Relaxed point defects in KScSe2 (R-3m)

Each is one defect in a periodic cell, named by the atoms that it adds and removes. Nearby atoms may have rearranged, and its site needn't be the most stable one. Unless it was free, the lattice is the bulk crystal's, which may come from another functional.

One interstitial Se atom (K12Sc12Se25, charge -2), relaxed in r2SCAN:
49
Lattice="-7.9908 2.3068 -7.555 -1.9977 -8.0736 -7.555 -9.9885 1.1534 7.555" pbc="T T T"
Sc -10.014 -3.549 -11.18
Se -6.006 -5.775 -9.815
Se -11.985 -2.268 -9.814
Se -8.001 -2.314 -9.813
Se -10.107 -5.839 -9.705
K -4.048 -4.665 -7.584
K -6.062 -1.174 -7.58
K -19.935 -4.587 -7.496
K -15.992 -4.586 -7.525
K -8.031 -4.635 -7.516
K -12.032 -4.548 -7.535
K -9.994 -1.153 -7.527
K -13.941 -1.126 -7.505
Se -14 -3.486 -5.258
Se -5.975 -3.45 -5.282
Se -4.011 -6.999 -5.221
Se -7.899 -6.898 -5.215
Se -18.015 -3.482 -5.172
Se -9.924 -3.39 -5.215
Se -12.016 -0.018 -5.226
Se -8.066 0.025 -5.222
Sc -3.84 -2.221 -3.965
Sc -13.94 -5.879 -3.881
Sc -5.932 -5.724 -3.767
Sc -16.067 -2.357 -3.758
Sc -11.982 -2.355 -3.793
Sc -7.923 -2.276 -3.766
Sc -10.001 1.146 -3.764
Sc -14.023 1.181 -3.795
Sc -9.854 -5.687 -3.604
Sc -6.081 1.172 -3.63
Se -14.072 -1.205 -2.374
Se -11.974 -4.59 -2.252
Se -9.949 -1.216 -2.314
Se -5.959 -1.172 -2.261
Se -15.955 2.305 -2.251
Se -12.021 2.374 -2.315
Se -7.86 -4.538 -2.214
Se -1.966 -1.134 -2.118
K -12.065 -0.041 -0.569
K -9.971 -3.48 0.032
K -7.958 -0.072 0.023
K -4.002 -0.002 0.03
Se -11.889 0.049 2.227
Se -12.057 -2.809 2.294
Se -8.021 -2.308 2.299
Se -14.444 1.342 2.294
Se -9.462 1.458 2.311
Sc -10.061 -1.061 3.679

One interstitial K atom (K13Sc12Se24, charge +1), relaxed in r2SCAN:
49
Lattice="-7.9908 2.3068 -7.555 -1.9977 -8.0736 -7.555 -9.9885 1.1534 7.555" pbc="T T T"
Sc -10.002 -3.499 -11.328
Se -6.027 -5.777 -9.893
Se -11.992 -2.312 -9.854
Se -8.016 -2.332 -9.892
Se -10.012 -5.782 -9.832
K -4.012 -5.116 -7.66
K -6.436 -0.917 -7.66
K -19.956 -4.602 -7.553
K -15.987 -4.598 -7.566
K -11.961 -4.557 -7.555
K -7.991 -4.617 -7.581
K -10.05 -1.159 -7.556
Se -7.972 -6.902 -5.287
Se -18.008 -3.476 -5.278
Se -13.987 -3.477 -5.288
Se -9.963 -3.454 -5.287
Se -11.993 -0.003 -5.273
Se -4.009 -6.971 -5.225
Se -6.012 -3.472 -5.249
Se -8.042 0.013 -5.224
Sc -6.006 -5.772 -3.78
Sc -13.96 -5.742 -3.789
Sc -9.94 -5.738 -3.791
Sc -16.01 -2.323 -3.829
Sc -11.974 -2.32 -3.827
Sc -8.001 -2.315 -3.779
Sc -10.017 1.137 -3.766
Sc -13.991 1.171 -3.826
Sc -6.032 1.161 -3.776
Sc -3.981 -2.299 -3.657
Se -13.996 -1.161 -2.44
Se -11.947 -4.608 -2.328
Se -7.977 -4.606 -2.3
Se -9.98 -1.189 -2.318
Se -5.999 -1.156 -2.299
Se -1.968 -1.137 -2.28
Se -15.958 2.338 -2.327
Se -12.013 2.331 -2.317
K -11.517 0.269 -0.089
K -9.977 -3.475 -0.012
K -6.012 -3.471 -0.001
K -4.031 -0.051 -0.003
K -7.929 -0.009 -0.001
K -13.955 -1.137 0.487
Se -11.949 -2.33 2.327
Se -8.007 -2.302 2.268
Se -13.983 1.197 2.327
Se -9.934 1.185 2.335
Sc -9.956 -1.145 3.766

One interstitial Sc atom (K12Sc13Se24, charge +3), relaxed in r2SCAN:
49
Lattice="-7.9908 2.3068 -7.555 -1.9977 -8.0736 -7.555 -9.9885 1.1534 7.555" pbc="T T T"
K -9.988 -5.765 -15.107
Sc -10.009 -3.586 -11.308
Se -10.03 -5.792 -9.818
Se -6.054 -5.739 -9.803
Se -12.003 -2.377 -9.824
Se -7.995 -2.376 -9.801
K -15.946 -4.554 -7.552
K -4.026 -4.594 -7.551
K -9.985 -1.157 -7.552
K -5.992 -1.19 -7.553
K -12.007 -4.598 -7.545
K -8.048 -4.645 -7.517
K -13.971 -1.144 -7.544
Se -8.005 -6.926 -5.26
Se -3.99 -6.915 -5.271
Se -10 -3.467 -5.259
Se -6.046 -3.49 -5.279
Se -11.973 0.008 -5.286
Se -7.986 0.002 -5.272
Se -18.002 -3.475 -5.244
Se -13.981 -3.408 -5.249
Sc -6.02 -5.821 -3.806
Sc -16.005 -2.323 -3.769
Sc -8.051 -2.303 -3.805
Sc -11.944 -2.243 -3.79
Sc -13.91 1.157 -3.79
Sc -9.995 1.151 -3.825
Sc -6.111 1.195 -3.752
Sc -9.862 -5.693 -3.723
Sc -13.961 -5.358 -3.566
Sc -4.352 -2.512 -3.613
Se -1.997 -1.155 -2.428
Se -7.953 -4.592 -2.289
Se -14.007 -1.167 -2.342
Se -9.956 -1.152 -2.327
Se -6.062 -1.133 -2.267
Se -11.971 2.334 -2.326
Se -11.917 -4.551 -2.236
Se -15.896 2.335 -2.238
K -11.989 -0.003 -0.387
K -9.917 -3.458 0.002
K -7.993 -0.026 0.012
K -3.994 0.004 0.004
Se -11.981 -2.416 2.28
Se -7.946 -2.331 2.307
Se -14.077 1.206 2.278
Se -9.889 1.218 2.299
Sc -11.978 0.003 2.636
Sc -9.627 -1.344 3.991

One interstitial Sc atom (K12Sc13Se24, charge +2, atomic moments summing to 0.8 μB), loosely relaxed in r2SCAN:
49
Lattice="-7.9908 2.3068 -7.555 -1.9977 -8.0736 -7.555 -9.9885 1.1534 7.555" pbc="T T T"
Sc -9.994 -3.563 -11.304
Se -10.031 -5.793 -9.821
Se -6.068 -5.736 -9.805
Se -12.006 -2.367 -9.824
Se -8 -2.39 -9.804
K -4.037 -4.608 -7.568
K -9.979 -1.155 -7.556
K -6.009 -1.193 -7.568
K -15.947 -4.562 -7.542
K -12.005 -4.583 -7.545
K -8.05 -4.645 -7.521
K -13.976 -1.146 -7.531
Se -7.991 -6.926 -5.256
Se -3.988 -6.916 -5.269
Se -9.993 -3.456 -5.255
Se -6.043 -3.489 -5.272
Se -11.973 0.009 -5.28
Se -7.985 0.004 -5.269
Se -17.998 -3.473 -5.244
Se -13.983 -3.416 -5.25
Sc -6.02 -5.818 -3.802
Sc -15.993 -2.314 -3.762
Sc -11.959 -2.263 -3.791
Sc -8.047 -2.304 -3.801
Sc -13.935 1.155 -3.79
Sc -9.988 1.155 -3.826
Sc -9.882 -5.706 -3.713
Sc -6.084 1.197 -3.75
Sc -13.966 -5.443 -3.588
Sc -4.317 -2.493 -3.622
Se -2.01 -1.159 -2.382
Se -7.947 -4.589 -2.284
Se -14.001 -1.165 -2.33
Se -9.959 -1.152 -2.327
Se -6.056 -1.141 -2.269
Se -11.971 2.33 -2.325
Se -11.909 -4.549 -2.236
Se -15.887 2.341 -2.236
K -11.989 -0.004 -0.372
K -11.982 -6.919 -0.002
K -9.926 -3.455 0.012
K -7.976 -0.034 0.01
K -3.992 0.008 0.001
Se -12.022 -2.427 2.268
Se -7.954 -2.328 2.306
Se -14.103 1.181 2.266
Se -9.823 1.253 2.27
Sc -11.935 0.027 2.636
Sc -9.703 -1.3 3.969

Se in place of one K atom (K11Sc12Se25, charge +1), relaxed in r2SCAN:
48
Lattice="-7.9908 2.3068 -7.555 -1.9977 -8.0736 -7.555 -9.9885 1.1534 7.555" pbc="T T T"
Sc -10.002 -3.512 -11.316
Se -7.995 -2.271 -9.86
Se -9.984 -5.774 -9.794
Se -5.973 -5.74 -9.838
Se -12.001 -2.303 -9.83
K -12.008 -4.603 -7.558
K -7.998 -4.637 -7.56
K -9.949 -1.105 -7.56
K -3.917 -4.748 -7.545
K -16.052 -4.619 -7.487
K -5.999 -1.145 -7.503
Se -6.039 -3.525 -5.279
Se -13.999 -3.387 -5.298
Se -9.977 -3.375 -5.304
Se -11.95 0.007 -5.28
Se -4.007 -6.95 -5.19
Se -18.006 -3.494 -5.217
Se -7.972 0.015 -5.173
Se -8.06 -6.98 -5.149
Sc -10.018 -5.586 -3.858
Sc -4.163 -2.457 -3.854
Sc -13.943 -5.588 -3.846
Sc -16.03 -2.321 -3.767
Sc -11.976 -2.269 -3.772
Sc -13.858 1.013 -3.833
Sc -6.02 -5.836 -3.723
Sc -8.006 -2.276 -3.728
Sc -9.941 1.158 -3.734
Sc -5.979 1.159 -3.739
Se -11.979 -4.54 -2.372
Se -8.014 -4.603 -2.291
Se -13.99 -1.154 -2.281
Se -9.991 -1.163 -2.261
Se -5.944 -1.174 -2.273
Se -1.879 -0.964 -2.261
Se -12.046 2.261 -2.252
Se -17.958 2.551 -0.793
K -10.058 -3.581 0.018
K -6.014 -3.442 -0.014
K -11.988 -0.032 0.033
K -7.992 -0.023 0.013
K -3.962 0.057 0.06
Se -12.018 -2.321 2.333
Se -7.996 -2.305 2.313
Se -9.99 1.175 2.294
Se -13.915 1.093 2.423
Sc -10.002 -1.219 3.685
Se -8.098 0.186 5.265

Se in place of one K atom (K11Sc12Se25, charge +3), loosely relaxed in r2SCAN:
48
Lattice="-7.9908 2.3068 -7.555 -1.9977 -8.0736 -7.555 -9.9885 1.1534 7.555" pbc="T T T"
Sc -9.811 -3.422 -11.392
Se -10.009 -5.745 -9.975
Se -12.018 -2.412 -10.025
Se -6.003 -5.759 -9.828
Se -7.944 -2.321 -9.848
K -11.983 -4.657 -7.567
K -8.117 -4.633 -7.591
K -13.967 -1.214 -7.565
K -15.944 -4.664 -7.514
K -10.002 -1.309 -7.528
Se -3.595 -7.11 -5.884
Se -11.965 0.078 -5.369
Se -8.02 -6.889 -5.253
Se -17.897 -3.477 -5.294
Se -6.16 -3.529 -5.308
Se -7.96 -0.045 -5.312
Se -13.894 -3.504 -5.137
Se -10.115 -3.517 -5.097
Sc -4.271 -2.473 -3.904
Sc -12.007 -2.021 -3.892
Sc -9.888 1.106 -3.886
Sc -15.935 -2.316 -3.758
Sc -8.094 -2.287 -3.754
Sc -5.976 1.139 -3.787
Sc -13.94 1.178 -3.798
Sc -9.979 -5.862 -3.742
Sc -14.038 -5.765 -3.733
Sc -6.264 -5.676 -3.64
Se -11.882 2.355 -2.458
Se -6.02 -1.213 -2.32
Se -13.923 -1.093 -2.3
Se -10.031 -1.103 -2.317
Se -15.903 2.285 -2.262
Se -8.093 -4.588 -2.202
Se -12 -4.929 -1.88
Se -1.715 -1.029 -1.865
Se -12.257 -6.774 -0.286
K -14.047 -3.287 -0.002
K -8.018 0.02 -0.016
K -4.151 0.036 -0.044
K -15.979 0.053 0.003
K -11.962 0.081 0.013
K -10.006 -3.372 0.115
Se -7.936 -2.297 2.299
Se -11.984 -2.18 2.44
Se -13.927 1.076 2.415
Se -10.006 1.155 2.411
Sc -9.83 -1.184 3.795

Se in place of one K atom (K11Sc12Se25, charge -1), loosely relaxed in r2SCAN:
48
Lattice="-7.9908 2.3068 -7.555 -1.9977 -8.0736 -7.555 -9.9885 1.1534 7.555" pbc="T T T"
Sc -10.034 -3.488 -11.305
Se -6.005 -5.821 -9.86
Se -10.02 -5.793 -9.779
Se -11.992 -2.302 -9.812
Se -8.001 -2.332 -9.849
K -16.271 -4.57 -7.578
K -7.969 -4.628 -7.557
K -9.917 -1.054 -7.553
K -6.095 -1.042 -7.568
K -3.888 -4.803 -7.543
K -12.033 -4.62 -7.544
K -13.975 -1.211 -7.545
Se -7.945 -6.967 -5.3
Se -10.007 -3.474 -5.274
Se -5.993 -3.477 -5.276
Se -11.982 -0.036 -5.255
Se -18.079 -3.523 -5.174
Se -14.01 -3.514 -5.24
Se -8.026 -0.001 -5.191
Se -4.052 -6.947 -5.127
Sc -14.055 -5.873 -3.844
Sc -9.955 -5.848 -3.844
Sc -11.993 -2.305 -3.788
Sc -7.994 -2.318 -3.791
Sc -3.992 -2.335 -3.785
Sc -13.982 1.114 -3.773
Sc -6.008 -5.782 -3.743
Sc -15.997 -2.35 -3.75
Sc -6.054 1.099 -3.736
Sc -10.016 1.164 -3.733
Se -11.999 -4.782 -2.413
Se -1.991 -1.184 -2.357
Se -15.978 2.241 -2.431
Se -8.021 -4.621 -2.326
Se -13.998 -1.217 -2.274
Se -10.031 -1.164 -2.303
Se -5.99 -1.198 -2.26
Se -12.054 2.29 -2.235
Se -11.395 -5.72 -0.116
K -9.85 -3.227 0.017
K -12.062 -0.029 0.006
K -7.96 -0.035 0.002
K -3.797 -0.032 0.002
Se -10.005 1.094 2.219
Se -7.953 -2.373 2.31
Se -12.007 -2.345 2.303
Se -14.057 1.12 2.272
Sc -9.999 -1.183 3.75

Se in place of one K atom (K11Sc12Se25, charge -3), loosely relaxed in r2SCAN:
48
Lattice="-7.9908 2.3068 -7.555 -1.9977 -8.0736 -7.555 -9.9885 1.1534 7.555" pbc="T T T"
Se -11.957 -4.66 -12.536
Sc -9.989 -3.47 -11.187
Se -5.904 -5.809 -9.809
Se -11.955 -2.226 -9.768
Se -7.975 -2.212 -9.826
Se -9.998 -5.781 -9.641
K -3.778 -5.005 -7.566
K -16.532 -4.634 -7.57
K -7.903 -4.563 -7.559
K -12.047 -4.522 -7.557
K -13.971 -1.174 -7.561
K -6.245 -0.776 -7.559
K -9.726 -0.698 -7.561
Se -8.025 2.134 -7.566
Se -7.862 -6.934 -5.365
Se -14.083 -3.446 -5.355
Se -5.971 -3.459 -5.265
Se -9.938 -3.37 -5.346
Se -11.937 0.002 -5.258
Se -18.032 -3.499 -4.999
Se -8.014 0.007 -4.942
Sc -13.994 -5.768 -3.953
Sc -9.966 -5.772 -3.971
Sc -12.013 -2.338 -3.821
Sc -3.975 -2.307 -3.819
Sc -13.995 1.131 -3.841
Sc -5.969 -5.77 -3.731
Sc -16.013 -2.332 -3.748
Sc -7.979 -2.326 -3.711
Sc -10.024 1.119 -3.579
Sc -5.996 1.141 -3.61
Se -11.979 -4.667 -2.582
Se -1.951 -1.129 -2.591
Se -8.03 -4.659 -2.289
Se -14.015 -1.187 -2.29
Se -10.059 -1.284 -2.177
Se -5.893 -1.189 -2.2
Se -12.114 2.302 -2.199
K -10.227 -3.893 -0.012
K -12.108 -0.057 -0.003
K -7.924 -0.101 0.004
K -3.47 -0.034 0.005
Se -9.99 1.149 2.067
Se -12.015 -2.415 2.241
Se -8.01 -2.421 2.184
Se -14.094 1.173 2.251
Sc -9.988 -1.167 3.596
Se -8.021 0.009 4.955

Se in place of one Sc atom (K12Sc11Se25, charge -1), relaxed in r2SCAN:
48
Lattice="-7.9908 2.3068 -7.555 -1.9977 -8.0736 -7.555 -9.9885 1.1534 7.555" pbc="T T T"
Sc -9.99 -3.485 -11.337
Se -5.971 -5.779 -9.852
Se -11.99 -2.313 -9.851
Se -9.987 -5.785 -9.846
Se -8.021 -2.431 -9.841
K -9.97 -0.914 -7.682
K -16.049 -4.633 -7.63
K -13.982 -1.175 -7.576
K -8.051 -4.655 -7.477
K -11.913 -4.606 -7.495
K -6.002 -1.407 -7.445
Se -9.96 -2.987 -5.512
Se -4.017 -6.922 -5.273
Se -17.976 -3.457 -5.279
Se -13.998 -3.48 -5.322
Se -12.047 0.102 -5.26
Se -7.951 0.101 -5.284
Se -8.047 -6.964 -5.158
Se -5.974 -3.523 -5.237
Sc -11.91 -2.255 -3.921
Sc -8.048 -2.241 -3.891
Sc -13.95 -5.757 -3.816
Se -9.99 -5.782 -3.805
Sc -15.962 -2.353 -3.789
Sc -3.989 -2.315 -3.788
Sc -10.001 1.18 -3.786
Sc -5.987 1.16 -3.789
Sc -6.027 -5.787 -3.748
Sc -14.057 1.076 -3.649
Se -11.928 -4.592 -2.415
Se -8.059 -4.576 -2.387
Se -13.917 -1.273 -2.309
Se -5.998 -1.157 -2.326
Se -9.987 -1.116 -2.316
Se -2.007 -1.106 -2.336
Se -11.966 2.307 -2.251
Se -16.002 1.82 -2.057
K -11.922 -6.896 -0.091
K -13.94 -3.511 -0.005
K -9.992 -3.447 -0.033
K -11.98 0 0.001
K -7.978 -0.038 0.009
K -4.034 0.034 -0.01
Se -7.988 -2.364 2.297
Se -11.968 -2.32 2.306
Se -13.972 1.145 2.278
Se -9.909 1.096 2.375
Sc -9.923 -1.247 3.881

Se in place of one Sc atom (K12Sc11Se25, charge -3), relaxed in r2SCAN:
48
Lattice="-7.9908 2.3068 -7.555 -1.9977 -8.0736 -7.555 -9.9885 1.1534 7.555" pbc="T T T"
Sc -9.932 -3.418 -11.318
Se -7.982 -2.281 -9.859
Se -9.982 -5.756 -9.824
Se -6.113 -5.706 -9.771
Se -11.885 -2.281 -9.81
K -15.933 -4.606 -7.559
K -9.914 -1.039 -7.566
K -4.051 -4.617 -7.499
K -6.04 -1.296 -7.484
K -13.863 -1.121 -7.511
K -8.099 -4.675 -7.4
K -11.888 -4.615 -7.442
Se -7.66 -7.024 -5.258
Se -17.961 -3.454 -5.266
Se -9.943 -3.206 -5.299
Se -3.927 -6.912 -5.219
Se -5.955 -3.476 -5.201
Se -14.015 -3.418 -5.239
Se -11.958 0.015 -5.197
Se -7.969 0.039 -5.219
Se -10.4 -6.696 -5.099
Sc -11.939 -2.375 -3.776
Sc -16.034 -2.25 -3.768
Sc -3.916 -2.286 -3.77
Sc -6.004 1.149 -3.757
Sc -9.968 1.169 -3.757
Sc -5.991 -5.738 -3.656
Sc -8.013 -2.382 -3.74
Sc -13.982 1.205 -3.71
Sc -14.062 -5.613 -3.611
Se -14.026 -1.202 -2.349
Se -9.982 -1.154 -2.258
Se -5.909 -1.138 -2.294
Se -1.934 -1.103 -2.287
Se -12.115 -4.548 -2.227
Se -7.834 -4.541 -2.193
Se -11.908 2.302 -2.207
Se -15.873 2.089 -2.077
K -12.198 -0.173 -0.19
K -7.912 -0.121 -0.132
K -11.889 -6.895 -0.042
K -9.98 -3.508 -0.049
K -3.863 -0.029 -0.006
Se -10.784 1.147 2.069
Se -11.948 -2.304 2.301
Se -7.958 -2.316 2.265
Se -14.066 1.165 2.323
Sc -9.742 -0.79 3.65

Se in place of one Sc atom (K12Sc11Se25, charge -2, atomic moments summing to 0.7 μB), relaxed in r2SCAN:
48
Lattice="-7.9908 2.3068 -7.555 -1.9977 -8.0736 -7.555 -9.9885 1.1534 7.555" pbc="T T T"
Sc -9.951 -3.423 -11.331
Se -7.977 -2.268 -9.879
Se -9.983 -5.742 -9.816
Se -6.089 -5.708 -9.8
Se -11.899 -2.265 -9.825
K -15.95 -4.586 -7.568
K -9.922 -1.043 -7.568
K -8.037 -4.604 -7.462
K -4.044 -4.614 -7.508
K -11.939 -4.55 -7.504
K -6.026 -1.286 -7.464
K -13.883 -1.106 -7.536
Se -7.702 -7.025 -5.298
Se -17.972 -3.449 -5.265
Se -14.009 -3.42 -5.254
Se -9.954 -3.264 -5.32
Se -3.953 -6.908 -5.227
Se -5.958 -3.467 -5.204
Se -11.949 0.007 -5.212
Se -7.971 0.037 -5.23
Se -10.342 -6.762 -4.636
Sc -11.923 -2.381 -3.782
Sc -16.014 -2.27 -3.79
Sc -3.939 -2.269 -3.769
Sc -9.962 1.17 -3.759
Sc -6.012 1.15 -3.764
Sc -5.985 -5.72 -3.664
Sc -8.022 -2.38 -3.745
Sc -13.958 1.147 -3.746
Sc -14.053 -5.614 -3.646
Se -14.016 -1.193 -2.343
Se -9.974 -1.142 -2.26
Se -5.946 -1.118 -2.284
Se -1.93 -1.105 -2.315
Se -7.846 -4.552 -2.225
Se -12.124 -4.55 -2.243
Se -11.936 2.301 -2.24
Se -15.885 2.059 -2.093
K -12.171 -0.137 -0.162
K -9.983 -3.508 -0.07
K -11.912 -6.89 -0.038
K -7.974 -0.008 -0.014
K -3.873 -0.032 -0.037
Se -10.593 1.144 2.073
Se -7.96 -2.331 2.24
Se -11.955 -2.301 2.296
Se -14.024 1.177 2.311
Sc -9.816 -0.982 3.687

K in place of one Se atom (K13Sc12Se23, charge +3), relaxed in r2SCAN:
48
Lattice="-7.9908 2.3068 -7.555 -1.9977 -8.0736 -7.555 -9.9885 1.1534 7.555" pbc="T T T"
K -9.981 -5.759 -15.08
Se -11.883 -4.665 -12.655
Sc -9.969 -3.052 -11.591
K -10.01 -5.761 -9.811
Se -6.106 -5.829 -9.816
Se -11.894 -2.353 -9.847
Se -8.101 -2.373 -9.816
K -15.992 -4.587 -7.562
K -4.013 -4.645 -7.541
K -6.03 -1.152 -7.539
K -9.962 -1.118 -7.517
K -12.18 -4.489 -7.347
K -7.82 -4.519 -7.331
Se -12.195 -0.119 -5.361
Se -7.974 -6.938 -5.237
Se -14.069 -3.466 -5.162
Se -9.996 -3.437 -5.237
Se -5.924 -3.42 -5.175
Se -18.072 -3.513 -5.108
Se -7.985 0.117 -5.101
Sc -10.359 0.938 -4.045
Sc -5.636 0.967 -4.03
Sc -5.982 -5.766 -3.756
Sc -9.95 -5.745 -3.768
Sc -7.984 -2.297 -3.757
Sc -13.907 -5.773 -3.72
Sc -12.059 -2.373 -3.724
Sc -16.028 -2.332 -3.678
Sc -3.968 -2.291 -3.694
Sc -14.078 1.126 -3.723
Se -11.974 -4.615 -2.257
Se -7.976 -4.605 -2.293
Se -9.966 -1.066 -2.321
Se -5.985 -1.053 -2.292
Se -1.974 -1.138 -2.255
Se -15.979 2.317 -2.255
Se -11.896 2.283 -2.32
Se -14.018 -1.171 -2.243
K -6.066 -3.503 -0.059
K -11.932 0.033 -0.115
K -9.971 -3.486 -0.007
K -3.953 0.008 0.038
K -7.974 -0.228 0.203
Se -11.968 -2.098 2.192
Se -13.798 1.067 2.197
Se -9.949 1.176 2.314
Se -8.038 -2.374 2.393
Sc -9.957 -1.083 3.835

K in place of one Sc atom (K13Sc11Se24, charge -2), relaxed in r2SCAN:
48
Lattice="-7.9908 2.3068 -7.555 -1.9977 -8.0736 -7.555 -9.9885 1.1534 7.555" pbc="T T T"
Sc -9.984 -3.468 -11.336
Se -6.038 -5.754 -9.869
Se -8.001 -2.354 -9.87
Se -9.988 -5.77 -9.828
Se -11.93 -2.305 -9.847
K -16.001 -4.616 -7.609
K -9.945 -1.046 -7.604
K -11.964 -4.613 -7.508
K -8.032 -4.637 -7.505
K -4.109 -4.598 -7.51
K -6.032 -1.263 -7.512
K -13.858 -1.082 -7.503
Se -7.747 -7.039 -5.362
Se -9.969 -3.195 -5.361
Se -17.974 -3.46 -5.288
Se -13.999 -3.457 -5.3
Se -3.948 -6.935 -5.246
Se -5.999 -3.466 -5.231
Se -11.956 0.016 -5.219
Se -7.976 0.044 -5.247
Sc -13.967 -5.758 -3.81
K -9.986 -5.769 -3.779
Sc -6.006 -5.778 -3.751
Sc -15.993 -2.315 -3.8
Sc -11.975 -2.325 -3.78
Sc -8.006 -2.317 -3.752
Sc -3.993 -2.308 -3.781
Sc -13.992 1.169 -3.781
Sc -9.972 1.159 -3.76
Sc -5.994 1.158 -3.781
Se -14.01 -1.171 -2.342
Se -1.988 -1.151 -2.331
Se -9.982 -1.139 -2.261
Se -5.961 -1.11 -2.293
Se -11.968 2.3 -2.262
Se -12.224 -4.497 -2.2
Se -7.756 -4.481 -2.169
Se -15.997 2.038 -2.199
K -11.942 -6.899 -0.056
K -9.999 -3.48 -0.053
K -12.109 -0.073 -0.057
K -3.879 -0.019 -0.052
K -7.978 0.016 0.045
Se -10.219 1.018 2.163
Se -12.013 -2.353 2.286
Se -7.993 -2.324 2.254
Se -14.035 1.149 2.285
Sc -9.968 -1.147 3.746

Sc in place of one Se atom (K12Sc13Se23, charge +1, atomic moments summing to 1.6 μB), loosely relaxed in r2SCAN:
48
Lattice="-7.9908 2.3068 -7.555 -1.9977 -8.0736 -7.555 -9.9885 1.1534 7.555" pbc="T T T"
Se -11.838 -4.69 -12.708
Sc -9.722 -3.168 -11.593
Sc -11.288 -5.006 -10.069
Se -11.879 -2.367 -9.881
Se -6.033 -5.77 -9.796
Se -7.953 -2.26 -9.834
K -15.941 -4.635 -7.552
K -8.036 -4.617 -7.554
K -9.947 -1.201 -7.556
K -3.98 -4.64 -7.539
K -12.115 -4.495 -7.146
Se -12.114 -0.134 -5.364
Se -7.956 -6.937 -5.25
Se -17.889 -3.478 -5.267
Se -5.952 -3.479 -5.253
Se -7.9 -0.068 -5.279
Se -9.955 -3.468 -5.198
Se -14.047 -3.45 -5.142
Sc -10.081 0.788 -4.049
Sc -9.956 -5.778 -3.752
Sc -6.009 -5.751 -3.799
Sc -7.938 -2.34 -3.767
Sc -3.965 -2.284 -3.77
Sc -13.978 1.129 -3.8
Sc -5.942 1.13 -3.784
Sc -13.995 -5.784 -3.694
Sc -12.002 -2.375 -3.711
Sc -15.969 -2.277 -3.717
Se -7.947 -4.648 -2.286
Se -9.956 -1.199 -2.299
Se -1.977 -1.169 -2.257
Se -13.947 -1.144 -2.261
Se -5.964 -1.141 -2.286
Se -15.918 2.302 -2.275
Se -11.868 2.278 -2.327
Se -11.965 -4.642 -2.246
K -9.939 -3.463 -0.009
K -6.048 -3.491 -0.037
K -15.912 -0.027 0.01
K -3.958 -0.003 0.027
K -11.921 0.077 -0.043
K -7.982 0.056 -0.014
K -17.917 3.418 0.017
Se -11.948 -2.11 2.19
Se -7.978 -2.294 2.308
Se -13.955 1.178 2.318
Se -9.968 1.175 2.354
Sc -9.921 -1.084 3.799

Sc in place of one Se atom (K12Sc13Se23, charge +3, atomic moments summing to 1.2 μB), loosely relaxed in r2SCAN:
48
Lattice="-7.9908 2.3068 -7.555 -1.9977 -8.0736 -7.555 -9.9885 1.1534 7.555" pbc="T T T"
Sc -9.599 -2.727 -11.395
Sc -10.816 -5.277 -11.049
Se -11.777 -2.549 -9.965
Se -5.95 -5.775 -9.75
Se -7.817 -2.116 -9.712
K -7.992 -4.62 -7.556
K -14.04 -1.299 -7.634
K -15.944 -4.638 -7.541
K -9.943 -1.13 -7.506
K -7.975 2.251 -7.541
K -11.98 -4.541 -7.404
K -5.948 -1.059 -7.437
Se -4.081 -6.841 -5.528
Se -12.215 -0.241 -5.395
Se -7.993 -6.962 -5.285
Se -14.085 -3.525 -5.207
Se -9.952 -3.442 -5.228
Se -5.985 -3.404 -5.242
Se -18.209 -3.511 -4.913
Se -8.068 0.216 -4.923
Sc -5.987 -5.772 -3.942
Sc -14.053 1.11 -3.855
Sc -9.936 -5.757 -3.787
Sc -3.964 -2.27 -3.784
Sc -10.417 0.457 -3.831
Sc -13.949 -5.801 -3.7
Sc -12.09 -2.525 -3.744
Sc -7.973 -2.398 -3.693
Sc -15.93 -2.292 -3.65
Sc -5.798 1.043 -3.616
Se -11.64 2.299 -2.42
Se -11.974 -4.702 -2.253
Se -7.918 -4.701 -2.32
Se -1.972 -1.189 -2.277
Se -13.953 -1.113 -2.281
Se -15.861 2.345 -2.273
Se -10.062 -1.427 -2.173
Se -5.951 -1.242 -2.246
K -11.954 0.167 -0.072
K -13.926 -3.331 -0.017
K -4.032 -0.09 -0.007
K -8.021 -0.033 -0.029
K -9.979 -3.661 0.077
Se -11.891 -1.975 2.155
Se -8.018 -2.35 2.304
Se -13.971 1.181 2.348
Se -9.94 1.226 2.301
Sc -9.85 -0.948 3.8

Sc in place of one Se atom (K12Sc13Se23, charge +5), loosely relaxed in r2SCAN:
48
Lattice="-7.9908 2.3068 -7.555 -1.9977 -8.0736 -7.555 -9.9885 1.1534 7.555" pbc="T T T"
Se -8.428 -4.64 -12.196
Sc -11.058 -5.124 -11.388
Sc -9.451 -2.49 -11.252
Se -11.714 -2.651 -10.07
Se -5.963 -5.785 -9.716
Se -7.703 -2.019 -9.586
K -15.82 -4.691 -7.617
K -14.077 -1.279 -7.624
K -7.925 -4.569 -7.495
K -9.922 -1.103 -7.458
K -7.991 2.215 -7.536
K -11.987 -4.442 -7.369
Se -4.241 -6.701 -5.762
Se -12.235 -0.296 -5.389
Se -8.018 -6.979 -5.316
Se -14.147 -3.527 -5.179
Se -9.937 -3.415 -5.206
Se -5.996 -3.347 -5.228
Se -8.177 0.415 -4.672
Sc -6.062 -5.725 -4.035
Sc -14.106 1.086 -3.923
Sc -9.93 -5.748 -3.786
Sc -3.938 -2.25 -3.818
Sc -13.939 -5.8 -3.674
Sc -12.127 -2.613 -3.742
Sc -10.522 0.205 -3.691
Sc -7.989 -2.451 -3.63
Sc -15.897 -2.261 -3.56
Sc -5.677 1.002 -3.642
Se -11.398 2.312 -2.504
Se -7.886 -4.736 -2.314
Se -5.965 -1.225 -2.275
Se -1.974 -1.211 -2.278
Se -13.9 -1.054 -2.294
Se -15.818 2.37 -2.276
Se -11.98 -4.748 -2.233
Se -10.08 -1.594 -2.047
K -13.865 -3.188 -0.061
K -11.917 0.216 -0.067
K -4.085 -0.189 -0.035
K -8.066 -0.117 0.021
K -10.014 -3.827 0.17
K -15.855 0.155 0.152
Se -11.851 -1.913 2.155
Se -8.071 -2.391 2.327
Se -13.928 1.197 2.326
Se -9.934 1.282 2.292
Sc -9.816 -0.847 3.809
